Relaxed point defects in BaScCuS3 (Cmcm)

Each is one defect in a periodic cell, named by the atoms that it adds and removes. Nearby atoms may have rearranged, and its site needn't be the most stable one. Unless it was free, the lattice is the bulk crystal's, which may come from another functional.

One S vacancy (Ba12Cu12S35Sc12), relaxed in r2SCAN:
71
Lattice="-11.6823 0 0 -5.8411 -6.7217 -9.8047 0 0 19.6095" pbc="T T T"
Sc -13.637 -6.711 -9.783
Sc -9.728 -6.711 -9.783
S -13.675 -5.897 -7.354
S -9.689 -5.897 -7.354
Sc -13.637 -6.711 -4.924
Sc -9.728 -6.711 -4.924
S -15.608 -5.016 -4.393
S -11.682 -5.009 -4.37
S -7.757 -5.016 -4.393
Cu -15.589 -6.274 -2.462
Cu -11.682 -6.283 -2.459
Cu -7.776 -6.274 -2.462
Ba -13.634 -3.284 -2.443
Ba -9.731 -3.284 -2.443
Ba -5.841 -3.268 -2.442
S -15.579 -5.026 -0.536
S -11.682 -5.029 -0.534
S -7.786 -5.026 -0.536
Sc -11.682 -0.044 -0.065
S -5.841 -1.689 0.537
S -9.737 -1.663 0.578
S -1.946 -1.663 0.578
S -13.637 -5.889 2.451
S -9.727 -5.889 2.451
S -5.841 -5.87 2.451
Ba -11.682 -3.476 2.451
Ba -7.8 -3.396 2.451
Ba -3.883 -3.396 2.451
Cu -10.453 -0.389 2.451
Cu -5.841 -0.407 2.451
Cu -1.23 -0.389 2.451
S -9.737 -1.663 4.324
S -1.946 -1.663 4.324
S -5.841 -1.689 4.366
Sc -11.682 -0.044 4.968
S -15.579 -5.026 5.438
S -11.682 -5.029 5.437
S -7.786 -5.026 5.438
Ba -13.634 -3.284 7.345
Ba -9.731 -3.284 7.345
Ba -5.841 -3.268 7.344
S -7.796 -0.834 7.343
S -3.886 -0.834 7.343
Cu -15.589 -6.274 7.364
Cu -11.682 -6.283 7.362
Cu -7.776 -6.274 7.364
S -11.682 -0.859 7.379
S -15.608 -5.016 9.296
S -11.682 -5.009 9.272
S -7.757 -5.016 9.296
Sc -11.682 -0.012 9.826
Sc -7.792 -0.009 9.805
Sc -3.89 -0.009 9.805
S -9.727 -1.72 10.346
S -5.841 -1.718 10.343
S -1.956 -1.72 10.346
Ba -11.682 -3.488 12.256
Ba -7.769 -3.479 12.256
Ba -3.913 -3.479 12.256
Cu -9.743 -0.45 12.256
Cu -5.841 -0.447 12.256
Cu -1.94 -0.45 12.256
S -9.727 -1.72 14.165
S -5.841 -1.718 14.169
S -1.956 -1.72 14.165
Sc -11.682 -0.012 14.686
Sc -7.792 -0.009 14.707
Sc -3.89 -0.009 14.707
S -11.682 -0.859 17.133
S -7.796 -0.834 17.169
S -3.886 -0.834 17.169
